Relaxed structures from a DFT study of these cases:
- bis(cyclopentadienyl)dihydridomolybdenum adsorbed on β-Si3N4(0001) with 6.0 OH and 6.0 NH per nm²
- the reaction O-H* + MoCp2H2 → O-MoH2(C5H5)* + CpH (MoCp2H2 = bis(cyclopentadienyl)dihydridomolybdenum) on β-Si3N4(0001) with 6.0 OH and 6.0 NH per nm²
- the reaction O-H* + MoCp2H2 → O-MoH(C5H5)2* + H2 (MoCp2H2 = bis(cyclopentadienyl)dihydridomolybdenum) on β-Si3N4(0001) with 6.0 OH and 6.0 NH per nm²

They can include metastable forms and reference structures, such as a clean host or a free molecule. Learned potentials proposed many of the starting structures, and made any amorphous part.

A slab (C10H48MoN60O9Si45), relaxed in r2SCAN+rVV10 with the first 60 atoms held:
173
Lattice="13.1581 0 0 -6.5791 11.3953 0 0 0 30" pbc="T T F"
H 10.907 0.976 6
H 6.859 1.361 6
H 1.971 1.461 6
H 4.328 4.775 6
H 0.28 5.159 6
H 8.55 5.26 6
H -2.251 8.573 6
H 6.859 8.958 6
H 1.971 9.058 6
H 4.546 1.866 6.36
H -0.657 2.727 6.36
H 9.268 3.005 6.359
H -2.033 5.664 6.36
H 5.922 6.525 6.36
H 2.69 6.803 6.359
H 4.546 9.463 6.36
H -0.657 10.323 6.36
H -3.89 10.602 6.359
N 8.772 0 7.197
Si 10.487 0.212 7.197
Si 7.731 1.378 7.197
Si 1.52 2.207 7.197
N -0.203 2.392 7.197
N 4.609 2.426 7.197
N 8.752 2.779 7.197
N 2.193 3.798 7.197
Si 3.908 4.011 7.197
Si 1.152 5.177 7.197
Si 8.099 6.006 7.197
N -1.97 6.225 7.197
N 6.376 6.19 7.197
N 2.173 6.577 7.197
N -4.386 7.597 7.197
Si -2.672 7.809 7.197
Si 7.731 8.975 7.197
Si 1.52 9.804 7.197
N -0.203 9.989 7.197
N 4.609 10.023 7.197
N -4.406 10.375 7.197
N 4.386 0 8.649
N 10.985 1.02 8.649
N 1.97 1.372 8.649
N 6.782 1.406 8.649
Si 5.059 1.591 8.649
Si -1.152 2.42 8.649
Si 9.251 3.586 8.649
N -2.193 3.798 8.649
N 4.406 4.818 8.649
N 0.203 5.205 8.649
N 8.549 5.171 8.649
Si -1.52 5.39 8.649
Si 5.427 6.218 8.649
Si 2.672 7.384 8.649
N 4.386 7.597 8.649
N -2.173 8.617 8.649
N 1.97 8.969 8.649
N 6.782 9.003 8.649
Si 5.059 9.188 8.649
Si -1.152 10.017 8.649
Si -3.908 11.183 8.649
Si 10.495 0.198 10.096
Si 7.74 1.383 10.098
Si 1.505 2.208 10.102
N -0.221 2.4 10.099
N 4.616 2.415 10.099
N 8.762 2.789 10.103
N 2.188 3.798 10.119
Si 3.908 4.001 10.096
Si 1.158 5.189 10.099
Si 8.084 6.007 10.098
N -1.971 6.205 10.099
N 6.358 6.196 10.101
N 2.182 6.592 10.1
N -4.386 7.597 10.121
Si -2.666 7.796 10.098
Si 7.742 8.99 10.098
Si 1.506 9.805 10.097
N -0.218 9.989 10.098
N 4.617 10.006 10.1
N -4.391 10.39 10.103
N 2.198 11.392 10.116
N 11.002 0.996 11.545
N 6.803 1.397 11.547
N 4.381 4.823 11.538
N 0.213 5.231 11.549
N -2.161 8.59 11.549
N 1.947 8.973 11.549
N 1.942 1.378 11.554
Si 5.081 1.596 11.565
Si -1.16 2.41 11.563
Si 9.234 3.597 11.572
N 8.519 5.172 11.552
Si -1.508 5.383 11.562
Si 5.408 6.204 11.559
Si 2.666 7.402 11.563
N 6.803 9.025 11.551
Si 5.083 9.185 11.562
Si -1.163 10.005 11.56
Si -3.907 11.208 11.567
N 4.392 0.001 11.656
N 10.957 3.795 11.669
N 4.387 7.602 11.665
N 4.576 2.492 12.917
Si 10.479 0.221 13.004
Si 7.717 1.349 13.017
Si 1.552 2.219 13.029
N -0.162 2.426 12.967
N 8.738 2.73 12.985
Si 3.882 4.028 13.007
Si 1.144 5.166 13.018
Si 8.111 6.016 13.013
N -2.02 6.24 12.969
N 6.405 6.21 12.972
N 2.171 6.543 12.974
Si -2.69 7.82 13.014
Si 7.735 8.961 13.017
Si 1.54 9.816 13.012
N -0.165 10.011 12.969
N 4.578 10.041 12.971
N -4.396 10.332 12.971
N 8.77 7.596 13.147
N 2.208 11.394 13.139
N 2.184 3.812 13.151
H 9.508 2.644 13.647
H -0.464 3.148 13.622
H -2.489 5.619 13.627
H 2.945 6.439 13.631
H 6.103 6.935 13.624
H 4.102 9.421 13.626
H -3.633 10.257 13.642
H -0.467 10.737 13.62
H 4.669 1.981 13.787
O 6.647 1.238 14.236
H 11.861 1.423 14.198
H 5.266 5.196 14.212
H -0.576 5.77 14.224
H 1.875 8.04 14.243
H -1.308 9.011 14.206
H 6.022 9.556 14.235
H 1.842 0.445 14.271
O 10.952 1.09 14.307
H 8.436 4.248 14.294
O 4.35 4.888 14.319
O 0.157 5.139 14.32
O 8.637 5.198 14.328
O -2.217 8.682 14.318
O 6.752 8.92 14.321
O 2.057 8.991 14.327
O 2.014 1.394 14.353
H 6.838 1.6 15.133
H 9.495 0.736 16.064
H 8.023 2.734 16.108
H 7.114 5.029 16.148
H 0.635 10.85 16.61
H 6.144 1.686 16.684
H 4.82 3.751 16.67
C 8.98 0.736 17.011
C 6.839 4.57 17.084
C 7.772 0.062 17.304
C 5.634 3.886 17.364
Mo 7.374 2.345 17.626
C 9.401 1.435 18.173
C 7.666 4.531 18.236
H 10.302 2.018 18.266
H 8.636 4.991 18.332
C 7.418 0.323 18.658
C 5.685 3.41 18.706
C 8.439 1.169 19.2
H 4.895 2.891 19.222
C 6.944 3.822 19.249
H -0.007 11.304 19.183
H 8.495 1.513 20.22
H 7.276 3.659 20.261

A slab (C10H46MoN60O9Si45), relaxed in r2SCAN+rVV10 with the first 60 atoms held:
171
Lattice="13.1581 0 0 -6.5791 11.3953 0 0 0 30" pbc="T T F"
H 10.907 0.976 6
H 6.859 1.361 6
H 1.971 1.461 6
H 4.328 4.775 6
H 0.28 5.159 6
H 8.55 5.26 6
H -2.251 8.573 6
H 6.859 8.958 6
H 1.971 9.058 6
H 4.546 1.866 6.36
H -0.657 2.727 6.36
H 9.269 3.005 6.359
H -2.033 5.664 6.36
H 5.922 6.525 6.36
H 2.689 6.803 6.359
H 4.546 9.463 6.36
H -0.657 10.323 6.36
H -3.89 10.602 6.359
N 8.772 0 7.197
Si 10.487 0.212 7.197
Si 7.731 1.379 7.197
Si 1.52 2.207 7.197
N -0.203 2.392 7.197
N 4.609 2.426 7.197
N 8.752 2.779 7.197
N 2.193 3.798 7.197
Si 3.908 4.011 7.197
Si 1.152 5.177 7.197
Si 8.099 6.006 7.197
N -1.97 6.225 7.197
N 6.376 6.191 7.197
N 2.173 6.577 7.197
N -4.386 7.597 7.197
Si -2.672 7.809 7.197
Si 7.731 8.975 7.197
Si 1.52 9.804 7.197
N -0.203 9.989 7.197
N 4.609 10.023 7.197
N -4.406 10.375 7.197
N 4.386 0 8.649
N 10.985 1.02 8.649
N 1.97 1.372 8.649
N 6.783 1.406 8.649
Si 5.059 1.591 8.649
Si -1.152 2.42 8.649
Si 9.251 3.586 8.649
N -2.193 3.799 8.649
N 4.406 4.818 8.649
N 0.203 5.205 8.649
N 8.549 5.171 8.649
Si -1.52 5.389 8.649
Si 5.427 6.218 8.649
Si 2.672 7.384 8.649
N 4.386 7.597 8.649
N -2.173 8.617 8.649
N 1.97 8.969 8.649
N 6.782 9.003 8.649
Si 5.059 9.188 8.649
Si -1.152 10.017 8.649
Si -3.908 11.183 8.649
N 8.774 0.003 10.117
Si 10.493 0.199 10.097
Si 7.737 1.388 10.101
Si 1.504 2.207 10.098
N -0.221 2.398 10.098
N 4.615 2.406 10.102
N 8.764 2.789 10.095
N 2.192 3.797 10.126
Si 3.914 3.993 10.097
Si 1.162 5.191 10.098
Si 8.083 6.008 10.095
N -1.966 6.214 10.095
N 6.357 6.191 10.099
N 2.189 6.59 10.099
N 8.767 7.596 10.119
Si -2.671 7.803 10.111
Si 7.738 8.987 10.099
Si 1.511 9.806 10.097
N -0.218 9.994 10.103
N 4.62 10.008 10.099
N -4.398 10.388 10.098
N 10.998 0.994 11.549
N 0.222 5.236 11.55
N 8.518 5.169 11.543
N 1.998 8.993 11.538
N 1.934 1.371 11.552
N 6.797 1.42 11.557
Si 5.077 1.576 11.565
Si -1.168 2.41 11.558
Si 9.249 3.602 11.552
N 4.412 4.79 11.551
Si -1.5 5.396 11.553
Si 5.413 6.198 11.56
Si 2.674 7.411 11.556
N -2.191 8.596 11.57
N 6.799 9.025 11.553
Si 5.078 9.184 11.561
Si -1.163 9.988 11.571
Si -3.913 11.195 11.562
N -2.191 3.806 11.65
N 4.394 7.593 11.661
N -2.198 11.39 11.653
N -0.158 9.949 12.942
Si 10.463 0.22 13.013
Si 7.726 1.359 13.029
Si 1.526 2.22 13.013
N -0.176 2.436 12.967
N 4.559 2.441 12.966
N 8.779 2.723 12.951
Si 3.886 4.018 13.017
Si 1.152 5.17 13.017
Si 8.109 6.012 13.004
N -2.024 6.235 12.967
N 6.404 6.209 12.971
N 2.188 6.537 12.964
Si 7.732 8.946 13.021
Si 1.523 9.81 13.009
N 4.566 10.038 12.972
N -4.398 10.326 12.979
Si -2.675 7.841 13.076
N 2.187 11.391 13.149
N 2.185 3.801 13.165
N 8.765 7.584 13.154
H -2.55 5.579 13.543
H 4.11 1.822 13.639
H 9.552 2.625 13.608
H -0.478 3.161 13.618
H 2.959 6.448 13.624
H 6.108 6.944 13.614
H 4.083 9.416 13.62
H -3.606 10.184 13.611
H -0.688 9.591 13.745
H 1.882 0.39 14.121
H -0.602 5.778 14.132
H 11.846 1.41 14.215
H 8.45 4.196 14.172
H 5.269 5.21 14.207
H 1.837 8.031 14.235
H 5.998 9.544 14.207
O 10.934 1.088 14.316
O 2.019 1.344 14.301
H 6.065 2.069 14.25
O 4.36 4.882 14.319
O 8.616 5.148 14.301
O 0.15 5.176 14.309
O -2.174 8.691 14.327
O 6.731 8.913 14.314
O 2.028 8.98 14.328
O 6.805 1.453 14.362
H -1.799 11.3 14.588
H -2.533 6.062 15.406
C -1.783 11.107 15.648
H 0.298 10.326 15.937
H -3.97 9.332 15.969
H 2.776 0.366 16.291
C -2.581 6.615 16.324
C -0.685 10.515 16.336
H 8.407 7.049 16.431
Mo -2.397 8.998 16.437
C -2.855 11.316 16.538
C -3.767 7.155 16.857
H -0.456 6.661 16.968
C -1.478 6.965 17.126
C -1.115 10.353 17.689
C -2.46 10.829 17.809
C -3.425 7.857 18.055
C -2.007 7.728 18.223
H -0.5 9.989 18.495
H -4.121 8.312 18.741
H -3.056 10.855 18.707
H -1.444 8.074 19.073

A slab (C5H42MoN60O9Si45), relaxed in r2SCAN+rVV10 with the first 60 atoms held:
162
Lattice="13.1581 0 0 -6.5791 11.3953 0 0 0 30" pbc="T T F"
H 10.907 0.976 6
H 6.859 1.361 6
H 1.971 1.461 6
H 4.328 4.775 6
H 0.28 5.159 6
H 8.55 5.26 6
H -2.251 8.573 6
H 6.859 8.958 6
H 1.971 9.058 6
H 4.546 1.866 6.36
H -0.657 2.727 6.36
H 9.268 3.005 6.359
H -2.033 5.664 6.36
H 5.922 6.525 6.36
H 2.69 6.803 6.359
H 4.546 9.463 6.36
H -0.657 10.323 6.36
H -3.89 10.602 6.359
N 8.772 0 7.197
Si 10.487 0.212 7.197
Si 7.731 1.378 7.197
Si 1.52 2.207 7.197
N -0.203 2.392 7.197
N 4.609 2.426 7.197
N 8.752 2.779 7.197
N 2.193 3.798 7.197
Si 3.908 4.011 7.197
Si 1.152 5.177 7.197
Si 8.099 6.006 7.197
N -1.97 6.225 7.197
N 6.376 6.19 7.197
N 2.173 6.577 7.197
N -4.386 7.597 7.197
Si -2.672 7.809 7.197
Si 7.731 8.975 7.197
Si 1.52 9.804 7.197
N -0.203 9.989 7.197
N 4.609 10.023 7.197
N -4.406 10.375 7.197
N 4.386 0 8.649
N 10.985 1.02 8.649
N 1.97 1.372 8.649
N 6.782 1.406 8.649
Si 5.059 1.591 8.649
Si -1.152 2.42 8.649
Si 9.251 3.586 8.649
N -2.193 3.798 8.649
N 4.406 4.818 8.649
N 0.203 5.205 8.649
N 8.549 5.171 8.649
Si -1.52 5.39 8.649
Si 5.427 6.218 8.649
Si 2.672 7.384 8.649
N 4.386 7.597 8.649
N -2.173 8.617 8.649
N 1.97 8.969 8.649
N 6.782 9.003 8.649
Si 5.059 9.188 8.649
Si -1.152 10.017 8.649
Si -3.908 11.183 8.649
N 8.772 0.003 10.122
Si 10.493 0.201 10.099
Si 7.74 1.394 10.1
Si 1.505 2.21 10.097
N -0.22 2.399 10.099
N 4.614 2.407 10.102
N 8.769 2.792 10.1
N 2.195 3.797 10.117
Si 3.914 3.995 10.098
Si 1.16 5.186 10.101
Si 8.083 6.006 10.099
N -1.961 6.211 10.102
N 6.357 6.196 10.1
N 2.185 6.589 10.101
N 8.77 7.595 10.116
Si -2.669 7.797 10.098
Si 7.739 8.986 10.097
Si 1.506 9.809 10.095
N -0.22 9.99 10.098
N 4.613 10.007 10.099
N -4.395 10.387 10.098
N 11.001 0.997 11.549
N 1.942 1.374 11.548
N 4.417 4.792 11.549
N 8.517 5.17 11.549
N -2.185 8.606 11.549
N 1.963 8.981 11.54
N 6.796 9.026 11.546
N 6.801 1.433 11.552
Si 5.081 1.584 11.565
Si -1.164 2.412 11.562
Si 9.246 3.605 11.566
N 0.224 5.217 11.555
Si -1.497 5.394 11.571
Si 5.415 6.203 11.564
Si 2.664 7.404 11.563
Si 5.076 9.184 11.561
Si -1.16 9.998 11.565
Si -3.913 11.2 11.559
N -2.191 3.804 11.665
N 4.385 7.595 11.666
N -2.193 11.393 11.666
N -0.137 10.015 12.931
Si 10.48 0.227 13.018
Si 7.731 1.354 13.021
Si 1.537 2.22 13.011
N -0.166 2.424 12.97
N 4.57 2.442 12.973
N 8.76 2.73 12.969
Si 3.891 4.02 13.014
Si 1.15 5.161 13.024
Si 8.118 6.01 13.018
N 6.411 6.213 12.971
N -2.003 6.266 12.955
N 2.169 6.54 12.975
Si -2.696 7.817 13.005
Si 7.725 8.952 13.012
Si 1.548 9.822 13.001
N 4.574 10.043 12.969
N -4.408 10.331 12.967
N 2.195 3.797 13.132
N 8.761 7.595 13.128
N 8.785 0.005 13.154
H 4.095 1.821 13.628
H 9.527 2.648 13.635
H -0.477 3.131 13.636
H 2.939 6.453 13.638
H 6.108 6.928 13.632
H 4.101 9.422 13.626
H -3.638 10.248 13.627
H -2.309 5.656 13.709
H -0.536 10.535 13.706
H 1.857 0.433 14.219
H 11.86 1.403 14.242
H 6.02 1.97 14.221
H 5.263 5.204 14.236
H 1.842 8.052 14.248
H 6.017 9.558 14.232
O 10.945 1.088 14.325
O 6.754 1.341 14.332
O 2.056 1.38 14.315
H 8.441 4.237 14.257
O 4.348 4.888 14.319
O 8.627 5.187 14.329
O -2.242 8.695 14.308
O 6.747 8.923 14.319
O 2.087 8.991 14.304
O 0.212 5.078 14.357
H -0.262 5.876 14.633
H -0.632 7.256 15.89
Mo -1.471 8.714 16.018
H 1.343 9.403 16.476
H -0.507 11.371 16.536
H -2.678 7.848 16.771
C 0.413 9.379 17.02
C -0.585 10.414 17.032
C -0.041 8.328 17.866
C -1.667 9.947 17.859
H 0.473 7.396 18.035
H -2.585 10.471 18.075
C -1.301 8.671 18.377
H -1.918 8.052 19.006

A slab (C5H42MoN60O9Si45), relaxed in r2SCAN+rVV10 with the first 60 atoms held:
162
Lattice="13.1581 0 0 -6.5791 11.3953 0 0 0 30" pbc="T T F"
H 10.907 0.976 6
H 6.859 1.361 6
H 1.971 1.461 6
H 4.328 4.775 6
H 0.28 5.159 6
H 8.55 5.26 6
H -2.251 8.573 6
H 6.859 8.958 6
H 1.971 9.058 6
H 4.546 1.866 6.36
H -0.657 2.727 6.36
H 9.268 3.005 6.359
H -2.033 5.664 6.36
H 5.922 6.525 6.36
H 2.69 6.803 6.359
H 4.546 9.463 6.36
H -0.657 10.323 6.36
H -3.89 10.602 6.359
N 8.772 0 7.197
Si 10.487 0.212 7.197
Si 7.731 1.378 7.197
Si 1.52 2.207 7.197
N -0.203 2.392 7.197
N 4.609 2.426 7.197
N 8.752 2.779 7.197
N 2.193 3.798 7.197
Si 3.908 4.011 7.197
Si 1.152 5.177 7.197
Si 8.099 6.006 7.197
N -1.97 6.225 7.197
N 6.376 6.19 7.197
N 2.173 6.577 7.197
N -4.386 7.597 7.197
Si -2.672 7.809 7.197
Si 7.731 8.975 7.197
Si 1.52 9.804 7.197
N -0.203 9.989 7.197
N 4.609 10.023 7.197
N -4.406 10.375 7.197
N 4.386 0 8.649
N 10.985 1.02 8.649
N 1.97 1.372 8.649
N 6.782 1.406 8.649
Si 5.059 1.591 8.649
Si -1.152 2.42 8.649
Si 9.251 3.586 8.649
N -2.193 3.798 8.649
N 4.406 4.818 8.649
N 0.203 5.205 8.649
N 8.549 5.171 8.649
Si -1.52 5.39 8.649
Si 5.427 6.218 8.649
Si 2.672 7.384 8.649
N 4.386 7.597 8.649
N -2.173 8.617 8.649
N 1.97 8.969 8.649
N 6.782 9.003 8.649
Si 5.059 9.188 8.649
Si -1.152 10.017 8.649
Si -3.908 11.183 8.649
N 8.772 0.005 10.117
Si 10.492 0.2 10.098
Si 7.74 1.395 10.099
Si 1.506 2.209 10.096
N -0.218 2.398 10.098
N 4.614 2.406 10.101
N 8.767 2.792 10.1
N 2.196 3.796 10.115
Si 3.915 3.995 10.098
Si 1.161 5.185 10.1
Si 8.08 6.006 10.099
N -1.961 6.212 10.101
N 6.355 6.198 10.101
N 2.181 6.592 10.103
N 8.769 7.595 10.119
Si -2.669 7.797 10.099
Si 7.738 8.986 10.097
Si 1.508 9.81 10.096
N -0.22 9.988 10.099
N 4.612 10.006 10.099
N -4.393 10.386 10.098
N 11.004 0.995 11.547
N 1.942 1.371 11.546
N 4.417 4.791 11.549
N 0.221 5.201 11.55
N 1.968 8.989 11.544
N 6.794 9.027 11.547
N 6.801 1.435 11.551
Si 5.081 1.586 11.566
Si -1.162 2.41 11.56
Si 9.246 3.606 11.565
N 8.515 5.171 11.55
Si -1.496 5.386 11.564
Si 5.41 6.204 11.565
Si 2.653 7.404 11.571
N -2.186 8.607 11.554
Si 5.071 9.181 11.561
Si -1.158 9.998 11.565
Si -3.909 11.2 11.557
N -2.192 3.799 11.66
N 4.379 7.595 11.669
N -2.19 11.393 11.667
N -2.012 6.258 12.941
N -0.139 10.011 12.936
Si 10.482 0.228 13.014
Si 7.732 1.358 13.017
Si 1.537 2.215 13.01
N -0.167 2.418 12.97
N 4.571 2.445 12.972
N 8.758 2.737 12.972
Si 3.888 4.024 13.016
Si 1.146 5.152 13.022
Si 8.114 6.008 13.019
N 6.408 6.217 12.97
N 2.141 6.536 12.962
Si -2.699 7.807 13.001
Si 7.724 8.953 13.011
Si 1.549 9.829 13.004
N 4.572 10.041 12.972
N -4.402 10.328 12.966
N 8.788 0.013 13.136
N 2.195 3.79 13.13
N 8.759 7.595 13.136
H 4.1 1.824 13.629
H 9.529 2.646 13.632
H -0.472 3.134 13.629
H 6.102 6.929 13.632
H 4.104 9.419 13.63
H -3.636 10.255 13.631
H -2.279 5.654 13.713
H 2.84 6.563 13.699
H -0.533 10.544 13.703
H 1.851 0.427 14.215
H 11.86 1.413 14.224
H 6.026 1.962 14.236
H 8.441 4.232 14.243
H 5.263 5.199 14.237
H 6.014 9.564 14.22
O 10.949 1.089 14.322
O 6.76 1.331 14.331
O 2.051 1.373 14.315
O 4.35 4.881 14.327
O 0.201 5.038 14.35
O 8.613 5.183 14.334
O -2.239 8.649 14.343
O 6.75 8.936 14.322
O 2.095 9.046 14.337
H 1.576 8.252 14.537
H -0.229 5.85 14.669
H 0.033 7.544 15.123
Mo -1.271 8.261 15.897
H -1.88 6.715 16.095
H 1.057 9.864 16.689
H 1.416 7.235 17.069
C 0.343 9.188 17.135
C 0.541 7.797 17.357
C -0.965 9.524 17.63
H -1.399 10.512 17.661
C -0.618 7.26 17.938
C -1.571 8.306 18.102
H -0.783 6.221 18.169
H -2.554 8.201 18.533

A slab (C10H46MoN60O9Si45), relaxed in r2SCAN+rVV10 with the first 60 atoms held:
171
Lattice="13.1581 0 0 -6.5791 11.3953 0 0 0 30" pbc="T T F"
H 10.907 0.976 6
H 6.859 1.361 6
H 1.971 1.461 6
H 4.328 4.775 6
H 0.28 5.159 6
H 8.55 5.26 6
H -2.251 8.573 6
H 6.859 8.958 6
H 1.971 9.058 6
H 4.546 1.866 6.36
H -0.657 2.727 6.36
H 9.268 3.005 6.359
H -2.033 5.664 6.36
H 5.922 6.525 6.36
H 2.69 6.803 6.359
H 4.546 9.463 6.36
H -0.657 10.323 6.36
H -3.89 10.602 6.359
N 8.772 0 7.197
Si 10.487 0.212 7.197
Si 7.731 1.378 7.197
Si 1.52 2.207 7.197
N -0.203 2.392 7.197
N 4.609 2.426 7.197
N 8.752 2.779 7.197
N 2.193 3.798 7.197
Si 3.908 4.011 7.197
Si 1.152 5.177 7.197
Si 8.099 6.006 7.197
N -1.97 6.225 7.197
N 6.376 6.19 7.197
N 2.173 6.577 7.197
N -4.386 7.597 7.197
Si -2.672 7.809 7.197
Si 7.731 8.975 7.197
Si 1.52 9.804 7.197
N -0.203 9.989 7.197
N 4.609 10.023 7.197
N -4.406 10.375 7.197
N 4.386 0 8.649
N 10.985 1.02 8.649
N 1.97 1.372 8.649
N 6.782 1.406 8.649
Si 5.059 1.591 8.649
Si -1.152 2.42 8.649
Si 9.251 3.586 8.649
N -2.193 3.798 8.649
N 4.406 4.818 8.649
N 0.203 5.205 8.649
N 8.549 5.171 8.649
Si -1.52 5.39 8.649
Si 5.427 6.218 8.649
Si 2.672 7.384 8.649
N 4.386 7.597 8.649
N -2.173 8.617 8.649
N 1.97 8.969 8.649
N 6.782 9.003 8.649
Si 5.059 9.188 8.649
Si -1.152 10.017 8.649
Si -3.908 11.183 8.649
N 8.774 0.002 10.12
Si 10.493 0.199 10.098
Si 7.738 1.389 10.102
Si 1.504 2.209 10.095
N -0.221 2.402 10.097
N 4.616 2.406 10.103
N 8.764 2.791 10.099
N 2.193 3.799 10.122
Si 3.916 3.994 10.098
Si 1.161 5.191 10.093
Si 8.086 6.008 10.098
N -1.969 6.212 10.1
N 6.359 6.193 10.1
N 2.19 6.588 10.101
N 8.768 7.597 10.119
Si -2.669 7.804 10.112
Si 7.738 8.985 10.097
Si 1.511 9.806 10.098
N -0.215 9.993 10.101
N 4.618 10.007 10.1
N -4.398 10.386 10.094
N 10.998 0.998 11.547
N 1.94 1.369 11.542
N 4.421 4.79 11.55
N 0.215 5.233 11.539
N 1.996 8.989 11.54
N 6.8 1.421 11.558
Si 5.081 1.572 11.564
Si -1.17 2.414 11.556
Si 9.241 3.601 11.562
N 8.523 5.174 11.55
Si -1.509 5.4 11.565
Si 5.421 6.2 11.565
Si 2.67 7.405 11.561
N -2.182 8.597 11.565
N 6.797 9.021 11.551
Si 5.077 9.182 11.563
Si -1.157 9.989 11.571
Si -3.91 11.195 11.553
N -2.196 3.808 11.664
N 4.392 7.59 11.672
N -2.195 11.388 11.651
N -0.138 9.976 12.929
Si 10.475 0.226 13.016
Si 7.721 1.345 13.035
Si 1.528 2.216 12.999
N -0.172 2.427 12.957
N 4.572 2.437 12.971
N 8.761 2.722 12.964
Si 3.897 4.012 13.011
Si 1.152 5.14 12.995
Si 8.125 6.022 13.015
N -2.006 6.248 12.996
N 6.417 6.213 12.977
N 2.171 6.53 12.976
Si 7.739 8.95 13.012
Si 1.537 9.815 13.011
N 4.576 10.042 12.974
N -4.393 10.33 12.968
N 2.2 3.791 13.136
Si -2.659 7.86 13.083
N -4.378 7.596 13.15
N 2.202 11.394 13.158
H 4.096 1.823 13.629
H 9.537 2.626 13.619
H -0.461 3.154 13.612
H -2.551 5.621 13.59
H 2.958 6.406 13.615
H 6.113 6.936 13.629
H 4.086 9.424 13.622
H -3.58 10.156 13.564
H -0.681 9.8 13.777
H 1.876 0.409 14.136
H -0.657 5.606 14.087
H 11.859 1.42 14.212
H 6.033 2.009 14.235
H 8.473 4.219 14.197
H 5.267 5.207 14.223
H 1.928 8.011 14.162
H 6.002 9.561 14.181
O 10.949 1.093 14.317
O 2.014 1.364 14.298
O 4.354 4.885 14.315
O 0.127 5.046 14.262
O 8.655 5.17 14.31
O -2.17 8.784 14.29
O 6.75 8.949 14.317
O 2.054 8.966 14.316
O 6.775 1.395 14.362
H 4.094 0.023 14.744
H -0.015 7.268 15.031
C -2.611 11.138 15.776
H -2.24 6.007 15.946
H -4.69 10.295 15.866
C -0.425 7.332 16.023
H -3.565 8.131 16.182
C -3.745 10.495 16.345
Mo -2.115 8.916 16.43
H 5.977 0.22 16.545
C -1.629 6.718 16.479
C -1.586 11.206 16.722
H 0.932 8.812 16.928
C 0.064 8.177 17.019
C -3.43 10.181 17.712
C -1.877 7.177 17.818
C -2.089 10.623 17.929
C -0.827 8.085 18.134
H -4.112 9.783 18.444
H -2.657 6.831 18.476
H -1.559 10.585 18.865
H -0.696 8.584 19.079
